Relaxed structures: Fm-3m SrS(100) on Pbam PbZrO3(001)

4 cells of SrS(100) on 1 of PbZrO3(001), with [001] along [100]; the film is strained by −2.0% and −2.4% in the plane and +0.9% along its normal. The learned potential PET-MAD placed the film on the substrate, for up to three pairs of terminations. DFT then relaxed up to 6 Å on each side of the interface, with the rest of the substrate held and the rest of the film rigid, and the same atoms of each slab alone.

The interface (72 O, 24 Pb, 24 S, 24 Sr and 24 Zr atoms), relaxed in r2SCAN+rVV10:
168
Lattice="5.8805 0 0 0 11.8044 0 0 0 53.76" pbc="T T F"
Pb 0.816 1.592 6.674
Pb 3.758 4.315 6.673
Pb 1.85 7.668 7.016
O 4.185 7.847 6.978
O 1.24 9.854 6.977
Pb 4.792 10.034 7.01
O 4.606 2.264 7.14
O 1.671 3.641 7.14
O 0.28 0.316 8.567
O 3.228 5.578 8.572
O 0.258 6.092 8.809
O 3.192 11.617 8.805
Zr 4.489 7.271 8.943
Zr 1.544 10.436 8.942
Zr 4.364 1.495 9.078
Zr 1.427 4.406 9.077
O 2.529 8.52 9.083
O 5.467 9.186 9.082
O 2.973 2.888 9.584
O 0.034 3.013 9.582
O 4.12 7.146 11.007
O 1.182 10.557 11.006
O 4.71 1.018 11.086
Pb 1.242 1.542 11.064
Pb 4.179 4.365 11.065
O 1.774 4.884 11.087
Pb 1.685 7.46 11.075
Pb 4.629 10.252 11.077
O 0.182 2.816 12.848
O 3.122 3.086 12.848
O 2.759 8.718 12.848
O 5.699 8.989 12.848
Zr 4.36 1.469 13.114
Zr 1.42 4.433 13.114
Zr 4.46 7.371 13.114
Zr 1.52 10.335 13.114
O 2.94 0 13.294
O 0 5.902 13.294
O 0 0 13.501
O 2.94 5.902 13.501
Pb 1.189 1.45 15.159
O 4.562 1.858 15.159
O 1.622 4.045 15.159
Pb 4.129 4.452 15.159
Pb 1.752 7.352 15.159
O 4.259 7.76 15.159
O 1.319 9.947 15.159
Pb 4.692 10.354 15.159
O 0 0 16.817
O 2.94 5.902 16.817
O 2.94 0 17.024
O 0 5.902 17.024
Zr 4.36 1.469 17.204
Zr 1.42 4.433 17.204
Zr 4.46 7.371 17.204
Zr 1.52 10.335 17.204
O 0.182 2.816 17.469
O 3.122 3.086 17.469
O 2.759 8.718 17.469
O 5.699 8.989 17.469
O 4.705 1.11 19.255
Pb 1.231 1.52 19.255
Pb 4.172 4.382 19.255
O 1.764 4.792 19.255
O 4.116 7.013 19.255
Pb 1.709 7.422 19.255
Pb 4.649 10.284 19.255
O 1.176 10.694 19.255
O 0.182 2.816 21.041
O 3.122 3.086 21.041
O 2.759 8.718 21.041
O 5.699 8.989 21.041
Zr 4.36 1.469 21.307
Zr 1.42 4.433 21.307
Zr 4.46 7.371 21.307
Zr 1.52 10.335 21.307
O 2.94 0 21.487
O 0 5.902 21.487
O 0 0 21.694
O 2.94 5.902 21.694
Pb 1.189 1.45 23.352
O 4.562 1.858 23.352
O 1.622 4.045 23.352
Pb 4.129 4.452 23.352
Pb 1.752 7.352 23.352
O 4.259 7.76 23.352
O 1.319 9.947 23.352
Pb 4.692 10.354 23.352
O 0 0 25.01
O 2.94 5.902 25.01
O 2.937 0.005 25.241
O 5.877 5.897 25.24
Zr 4.362 1.478 25.395
Zr 1.422 4.426 25.395
Zr 4.459 7.377 25.387
Zr 1.519 10.33 25.387
O 2.757 8.718 25.634
O 5.697 8.988 25.634
O 0.178 2.821 25.689
O 3.117 3.081 25.69
O 4.695 1.088 27.445
O 1.754 4.813 27.445
Pb 1.232 1.532 27.527
Pb 4.171 4.374 27.53
O 4.124 7.092 27.457
Pb 1.685 7.422 27.461
Pb 4.626 10.287 27.461
O 1.184 10.614 27.457
O 2.954 2.894 29.265
O 0.015 3.006 29.265
O 2.647 8.602 29.421
O 5.588 9.103 29.422
Zr 4.409 1.423 29.47
Zr 1.468 4.481 29.471
Zr 4.424 7.35 29.487
Zr 1.484 10.358 29.487
O 0.205 6.111 29.612
O 3.146 11.596 29.611
O 0.214 0.193 29.776
O 3.156 5.706 29.774
Sr 1.508 7.318 31.671
Sr 4.45 10.39 31.67
Sr 1.406 1.392 31.773
Sr 4.346 4.511 31.774
S 4.347 1.577 32.071
S 1.407 4.326 32.071
S 4.442 7.472 32.093
S 1.503 10.236 32.094
S 1.439 1.46 34.92
S 4.379 4.444 34.92
S 1.462 7.357 34.922
S 4.403 10.351 34.922
Sr 4.381 1.483 35.001
Sr 1.441 4.42 35.002
Sr 4.401 7.4 35.002
Sr 1.461 10.308 35.002
Sr 1.45 1.476 37.99
S 4.391 1.476 37.99
S 1.45 4.427 37.99
Sr 4.391 4.427 37.99
Sr 1.45 7.378 37.99
S 4.391 7.378 37.99
S 1.45 10.329 37.99
Sr 4.391 10.329 37.99
S 1.45 1.476 41.031
Sr 4.391 1.476 41.031
Sr 1.45 4.427 41.031
S 4.391 4.427 41.031
S 1.45 7.378 41.031
Sr 4.391 7.378 41.031
Sr 1.45 10.329 41.031
S 4.391 10.329 41.031
Sr 1.454 1.479 44.073
S 4.395 1.48 44.055
S 1.455 4.431 44.055
Sr 4.395 4.43 44.073
Sr 1.454 7.381 44.073
S 4.395 7.382 44.055
S 1.455 10.334 44.055
Sr 4.395 10.332 44.073
Sr 4.395 1.477 47.038
Sr 1.455 4.428 47.038
Sr 4.395 7.38 47.038
Sr 1.455 10.331 47.038
S 1.455 1.479 47.082
S 4.395 4.43 47.082
S 1.455 7.381 47.082
S 4.395 10.332 47.082

The strained slab of Fm-3m SrS(100) alone (24 S and 24 Sr atoms), relaxed in r2SCAN+rVV10:
48
Lattice="5.8805 0 0 0 11.8044 0 0 0 28.8" pbc="T T F"
S 4.389 1.479 6.828
S 1.451 4.43 6.829
S 4.391 7.381 6.827
S 1.451 10.331 6.828
Sr 1.449 1.479 6.873
Sr 4.391 4.428 6.874
Sr 1.451 7.379 6.873
Sr 4.391 10.331 6.873
Sr 4.39 1.477 9.838
Sr 1.448 4.429 9.841
Sr 4.389 7.379 9.838
Sr 1.449 10.332 9.838
S 1.449 1.478 9.858
S 4.388 4.43 9.858
S 1.448 7.382 9.857
S 4.388 10.333 9.858
Sr 1.448 1.476 12.882
S 4.388 1.476 12.882
S 1.448 4.427 12.882
Sr 4.388 4.427 12.882
Sr 1.448 7.378 12.882
S 4.388 7.378 12.882
S 1.448 10.329 12.882
Sr 4.388 10.329 12.882
S 1.448 1.476 15.922
Sr 4.388 1.476 15.922
Sr 1.448 4.427 15.922
S 4.388 4.427 15.922
S 1.448 7.378 15.922
Sr 4.388 7.378 15.922
Sr 1.448 10.329 15.922
S 4.388 10.329 15.922
S 4.393 1.48 18.946
S 1.452 4.431 18.946
S 4.393 7.382 18.946
S 1.452 10.333 18.946
Sr 1.452 1.478 18.964
Sr 4.392 4.429 18.964
Sr 1.452 7.38 18.964
Sr 4.392 10.332 18.964
Sr 4.392 1.477 21.929
Sr 1.452 4.428 21.929
Sr 4.392 7.379 21.929
Sr 1.452 10.331 21.929
S 1.452 1.479 21.973
S 4.393 4.43 21.973
S 1.452 7.381 21.973
S 4.393 10.332 21.973

The interface (72 O, 24 Pb, 24 S, 24 Sr and 24 Zr atoms), relaxed in r2SCAN+rVV10:
168
Lattice="5.8805 0 0 0 11.8044 0 0 0 53.76" pbc="T T F"
Pb 1.123 1.361 6.775
Pb 4.069 4.543 6.783
Pb 1.805 7.257 6.791
Pb 4.75 10.448 6.79
O 4.814 0.945 6.914
O 1.878 4.953 6.915
O 3.997 6.843 6.916
O 1.06 10.867 6.915
O 0.334 2.697 8.595
O 3.272 3.201 8.594
O 2.614 8.608 8.595
O 5.556 9.095 8.59
Zr 4.384 1.483 8.881
Zr 1.443 4.419 8.881
O 5.875 5.896 8.948
Zr 4.435 7.383 8.88
Zr 1.496 10.324 8.881
O 2.944 11.802 8.951
O 2.935 5.903 9.419
O 5.878 11.8 9.42
O 4.551 1.85 10.943
O 1.608 4.05 10.943
O 4.275 7.749 10.943
O 1.337 9.956 10.943
Pb 1.174 1.439 10.955
Pb 4.113 4.468 10.956
Pb 1.763 7.347 10.957
Pb 4.701 10.369 10.958
O 0 0 12.607
O 2.94 5.902 12.607
O 2.94 0 12.814
O 0 5.902 12.814
Zr 4.36 1.469 12.995
Zr 1.42 4.433 12.995
Zr 4.46 7.371 12.995
Zr 1.52 10.335 12.995
O 0.182 2.816 13.26
O 3.122 3.086 13.26
O 2.759 8.718 13.26
O 5.699 8.989 13.26
O 4.705 1.11 15.046
Pb 1.231 1.52 15.046
Pb 4.172 4.382 15.046
O 1.764 4.792 15.046
O 4.116 7.013 15.046
Pb 1.709 7.422 15.046
Pb 4.649 10.284 15.046
O 1.176 10.694 15.046
O 0.182 2.816 16.832
O 3.122 3.086 16.832
O 2.759 8.718 16.832
O 5.699 8.989 16.832
Zr 4.36 1.469 17.097
Zr 1.42 4.433 17.097
Zr 4.46 7.371 17.097
Zr 1.52 10.335 17.097
O 2.94 0 17.278
O 0 5.902 17.278
O 0 0 17.485
O 2.94 5.902 17.485
Pb 1.189 1.45 19.142
O 4.562 1.858 19.142
O 1.622 4.045 19.142
Pb 4.129 4.452 19.142
Pb 1.752 7.352 19.142
O 4.259 7.76 19.142
O 1.319 9.947 19.142
Pb 4.692 10.354 19.142
O 0 0 20.8
O 2.94 5.902 20.8
O 2.94 0 21.007
O 0 5.902 21.007
Zr 4.36 1.469 21.188
Zr 1.42 4.433 21.188
Zr 4.46 7.371 21.188
Zr 1.52 10.335 21.188
O 0.182 2.816 21.453
O 3.122 3.086 21.453
O 2.759 8.718 21.453
O 5.699 8.989 21.453
O 4.705 1.11 23.239
Pb 1.231 1.52 23.239
Pb 4.172 4.382 23.239
O 1.764 4.792 23.239
O 4.116 7.013 23.239
Pb 1.709 7.422 23.239
Pb 4.649 10.284 23.239
O 1.176 10.694 23.239
O 0.171 2.827 25.017
O 3.111 3.075 25.016
O 2.732 8.712 25.061
O 5.671 8.995 25.061
Zr 4.377 1.473 25.281
Zr 1.437 4.429 25.281
Zr 4.459 7.338 25.283
Zr 1.519 10.368 25.283
O 0.021 5.915 25.442
O 2.962 11.791 25.442
O 2.915 5.919 25.667
O 5.855 11.787 25.668
Pb 1.741 7.355 27.26
O 4.266 7.692 27.345
O 1.325 10.015 27.345
Pb 4.681 10.35 27.26
O 4.513 1.823 27.351
O 1.573 4.077 27.351
Pb 1.225 1.523 27.497
Pb 4.165 4.378 27.498
O 2.709 6.1 29.209
O 5.649 11.605 29.208
O 2.676 0.256 29.359
Zr 4.353 1.473 29.383
Zr 1.412 4.427 29.383
O 5.617 5.645 29.359
Zr 4.445 7.42 29.37
Zr 1.505 10.285 29.37
O 0.303 2.646 29.512
O 3.244 3.255 29.512
O 0.169 8.662 29.607
O 3.109 9.043 29.607
Sr 1.452 1.511 31.619
Sr 4.392 4.388 31.62
Sr 1.458 7.45 31.596
Sr 4.398 10.253 31.599
S 4.4 1.413 31.969
S 1.46 4.487 31.97
S 4.378 7.292 31.987
S 1.437 10.412 31.988
S 1.449 1.489 34.815
S 4.389 4.408 34.815
S 1.446 7.388 34.812
S 4.386 10.314 34.812
Sr 4.389 1.461 34.897
Sr 1.449 4.436 34.897
Sr 4.387 7.366 34.897
Sr 1.447 10.335 34.897
Sr 1.447 1.473 37.885
S 4.387 1.473 37.885
S 1.447 4.424 37.885
Sr 4.387 4.424 37.885
Sr 1.447 7.375 37.885
S 4.387 7.375 37.885
S 1.447 10.326 37.885
Sr 4.387 10.326 37.885
S 1.447 1.473 40.925
Sr 4.387 1.473 40.925
Sr 1.447 4.424 40.925
S 4.387 4.424 40.925
S 1.447 7.375 40.925
Sr 4.387 7.375 40.925
Sr 1.447 10.326 40.925
S 4.387 10.326 40.925
S 4.392 1.477 43.949
S 1.452 4.428 43.949
S 4.392 7.379 43.949
S 1.452 10.33 43.949
Sr 1.451 1.475 43.967
Sr 4.391 4.426 43.967
Sr 1.451 7.377 43.967
Sr 4.391 10.328 43.967
Sr 4.392 1.474 46.932
Sr 1.451 4.425 46.932
Sr 4.392 7.376 46.932
Sr 1.451 10.327 46.932
S 1.452 1.475 46.976
S 4.392 4.426 46.976
S 1.452 7.378 46.976
S 4.392 10.329 46.976

The interface (72 O, 24 Pb, 24 S, 24 Sr and 24 Zr atoms), relaxed in r2SCAN+rVV10:
168
Lattice="5.8805 0 0 0 11.8044 0 0 0 53.76" pbc="T T F"
O 0.055 2.835 6.622
O 2.994 3.064 6.624
O 2.888 8.742 6.62
O 5.832 8.959 6.61
O 2.938 0.002 6.897
Zr 4.312 1.585 6.924
Zr 1.372 4.317 6.926
O 5.872 5.895 6.902
Zr 4.505 7.492 6.924
Zr 1.564 10.216 6.927
O 2.937 5.903 7.207
O 0.001 11.802 7.207
Pb 1.255 1.322 8.722
Pb 4.201 4.589 8.719
Pb 1.68 7.224 8.731
Pb 4.617 10.495 8.738
O 4.401 1.775 8.864
O 1.453 4.12 8.865
O 4.426 7.681 8.864
O 1.484 10.019 8.866
O 0.002 0 10.461
O 2.937 5.905 10.458
O 5.878 5.901 10.8
O 2.945 11.802 10.797
Zr 4.368 1.481 10.94
Zr 1.427 4.426 10.939
Zr 4.452 7.381 10.94
Zr 1.513 10.328 10.94
O 0.182 2.816 11.197
O 3.122 3.086 11.197
O 2.759 8.718 11.197
O 5.699 8.989 11.197
O 4.705 1.11 12.983
Pb 1.231 1.52 12.983
Pb 4.172 4.382 12.983
O 1.764 4.792 12.983
O 4.116 7.013 12.983
Pb 1.709 7.422 12.983
Pb 4.649 10.284 12.983
O 1.176 10.694 12.983
O 0.182 2.816 14.769
O 3.122 3.086 14.769
O 2.759 8.718 14.769
O 5.699 8.989 14.769
Zr 4.36 1.469 15.034
Zr 1.42 4.433 15.034
Zr 4.46 7.371 15.034
Zr 1.52 10.335 15.034
O 2.94 0 15.214
O 0 5.902 15.214
O 0 0 15.422
O 2.94 5.902 15.422
Pb 1.189 1.45 17.079
O 4.562 1.858 17.079
O 1.622 4.045 17.079
Pb 4.129 4.452 17.079
Pb 1.752 7.352 17.079
O 4.259 7.76 17.079
O 1.319 9.947 17.079
Pb 4.692 10.354 17.079
O 0 0 18.737
O 2.94 5.902 18.737
O 2.94 0 18.944
O 0 5.902 18.944
Zr 4.36 1.469 19.125
Zr 1.42 4.433 19.125
Zr 4.46 7.371 19.125
Zr 1.52 10.335 19.125
O 0.182 2.816 19.39
O 3.122 3.086 19.39
O 2.759 8.718 19.39
O 5.699 8.989 19.39
O 4.705 1.11 21.176
Pb 1.231 1.52 21.176
Pb 4.172 4.382 21.176
O 1.764 4.792 21.176
O 4.116 7.013 21.176
Pb 1.709 7.422 21.176
Pb 4.649 10.284 21.176
O 1.176 10.694 21.176
O 0.182 2.816 22.962
O 3.122 3.086 22.962
O 2.759 8.718 22.962
O 5.699 8.989 22.962
Zr 4.36 1.469 23.227
Zr 1.42 4.433 23.227
Zr 4.46 7.371 23.227
Zr 1.52 10.335 23.227
O 2.94 0 23.407
O 0 5.902 23.407
O 0 0 23.614
O 2.94 5.902 23.614
Pb 1.156 1.451 25.277
O 4.557 1.817 25.274
O 1.617 4.085 25.274
Pb 4.096 4.453 25.277
Pb 1.784 7.354 25.278
O 4.263 7.719 25.274
O 1.323 9.987 25.273
Pb 4.724 10.355 25.277
O 5.88 -0.001 26.968
O 2.94 5.902 26.967
O 2.94 0.001 27.256
Zr 4.351 1.515 27.34
Zr 1.411 4.388 27.34
O 0 5.902 27.256
Zr 4.469 7.417 27.34
Zr 1.529 10.29 27.34
O 0.142 2.828 27.493
O 3.081 3.075 27.493
O 2.799 8.731 27.492
O 5.74 8.976 27.492
Pb 1.257 1.288 29.213
Pb 4.197 4.614 29.213
Pb 1.682 7.191 29.213
Pb 4.622 10.516 29.212
O 4.771 1.113 29.411
O 1.831 4.789 29.411
O 4.048 7.016 29.411
O 1.108 10.691 29.411
Sr 4.416 1.458 31.906
Sr 1.475 4.443 31.905
Sr 4.399 7.36 31.906
Sr 1.459 10.345 31.906
S 1.468 1.492 32.073
S 4.408 4.409 32.072
S 1.467 7.394 32.072
S 4.407 10.311 32.071
S 4.405 1.471 35.01
S 1.464 4.429 35.01
S 4.407 7.373 35.01
S 1.467 10.331 35.01
Sr 1.464 1.477 35.06
Sr 4.404 4.423 35.06
Sr 1.468 7.379 35.06
Sr 4.408 10.325 35.06
S 1.466 1.474 38.061
Sr 4.406 1.474 38.061
Sr 1.466 4.425 38.061
S 4.406 4.425 38.061
S 1.466 7.377 38.061
Sr 4.406 7.377 38.061
Sr 1.466 10.328 38.061
S 4.406 10.328 38.061
Sr 1.466 1.474 41.102
S 4.406 1.474 41.102
S 1.466 4.425 41.102
Sr 4.406 4.425 41.102
Sr 1.466 7.377 41.102
S 4.406 7.377 41.102
S 1.466 10.328 41.102
Sr 4.406 10.328 41.102
S 1.47 1.478 44.126
Sr 4.41 1.477 44.143
Sr 1.47 4.428 44.143
S 4.411 4.43 44.126
S 1.47 7.381 44.126
Sr 4.41 7.379 44.143
Sr 1.47 10.33 44.143
S 4.411 10.332 44.126
Sr 1.47 1.476 47.109
Sr 4.41 4.427 47.109
Sr 1.47 7.378 47.109
Sr 4.41 10.329 47.109
S 4.411 1.477 47.153
S 1.47 4.428 47.153
S 4.411 7.379 47.153
S 1.47 10.33 47.153
